Relaxed structures from a DFT study of a free-standing 0.72 nm thick (110) film of Al3Sc (Pm-3m); 5 atomic layers, both faces Al-terminated, with 4.2 H atoms/nm² adsorbed in an ordered layer on the top face

They can include metastable forms, forms that only their symmetry keeps from distorting, and reference structures, such as a clean host or a free molecule. Many lattices were held, and may come from another functional.

A film (8 Al, 1 H and 2 Sc atoms), relaxed in PBEsol:
11
Lattice="4.0866 0 0 0 5.7793 0 0 0 20.8" pbc="T T F"
Al 2.061 1.397 7.487
Al 2.062 4.419 7.457
Al 0.02 0.018 8.704
Sc 0.017 2.899 8.86
Al 2.06 1.475 10.344
Al 2.06 4.382 10.295
Al 0.017 2.975 11.748
Sc 0.025 0.044 11.788
Al 2.036 4.18 13.189
H 3.952 1.286 13.338
Al 2.09 1.513 13.261

A film (8 Al, 1 H and 2 Sc atoms), relaxed in PBEsol:
11
Lattice="4.0866 0 0 0 5.7793 0 0 0 20.8" pbc="T T F"
Al 2.067 1.479 7.524
Al 2.067 4.507 7.547
Al 0.026 0.102 8.77
Sc 0.024 3.004 8.913
Al 2.067 1.524 10.363
Al 2.066 4.431 10.404
Al 0.019 2.927 11.801
Sc 0.031 0.078 11.864
Al 2.03 1.73 13.249
Al 2.11 4.391 13.313
H 3.893 4.751 13.51

A film (8 Al, 1 H and 2 Sc atoms), relaxed in PBEsol:
11
Lattice="4.0866 0 0 0 5.7793 0 0 0 20.8" pbc="T T F"
Al 1.925 1.398 7.443
Al 1.925 4.386 7.443
Al 3.969 0.002 8.64
Sc 3.969 2.892 8.895
Al 1.925 1.443 10.275
Al 1.925 4.341 10.275
Sc 3.969 0.002 11.708
Al 3.969 2.892 11.815
Al 1.925 1.497 13.154
Al 1.925 4.286 13.154
H 1.925 2.892 14.313

A film (8 Al, 1 H and 2 Sc atoms), relaxed in r2SCAN:
11
Lattice="4.0866 0 0 0 5.7793 0 0 0 20.8" pbc="T T F"
Al 1.925 1.388 7.44
Al 1.925 4.396 7.44
Al 3.969 0.002 8.629
Sc 3.969 2.892 8.89
Al 1.925 1.442 10.274
Al 1.925 4.342 10.274
Sc 3.969 0.002 11.719
Al 3.969 2.892 11.819
Al 1.925 1.514 13.158
Al 1.925 4.27 13.158
H 1.925 2.892 14.316

A film (8 Al, 1 H and 2 Sc atoms), relaxed in PBEsol:
11
Lattice="4.0866 0 0 0 5.7793 0 0 0 20.8" pbc="T T F"
Al 1.954 1.381 7.533
Al 1.954 4.304 7.492
Al 3.998 5.731 8.648
Sc 3.998 2.841 8.962
Al 1.954 1.434 10.342
Al 1.954 4.332 10.26
Sc 3.998 5.748 11.647
Al 3.998 2.818 11.962
Al 1.954 4.297 13.01
Al 1.954 1.422 13.337
H 1.954 1.837 14.901

A film (8 Al, 1 H and 2 Sc atoms), relaxed in r2SCAN:
11
Lattice="4.0866 0 0 0 5.7793 0 0 0 20.8" pbc="T T F"
Al 1.954 1.374 7.522
Al 1.954 4.319 7.481
Al 3.998 5.737 8.627
Sc 3.998 2.844 8.952
Al 1.954 1.434 10.33
Al 1.954 4.341 10.253
Sc 3.998 5.756 11.655
Al 3.998 2.827 11.981
Al 1.954 4.294 13.004
Al 1.954 1.443 13.362
H 1.954 1.779 14.928
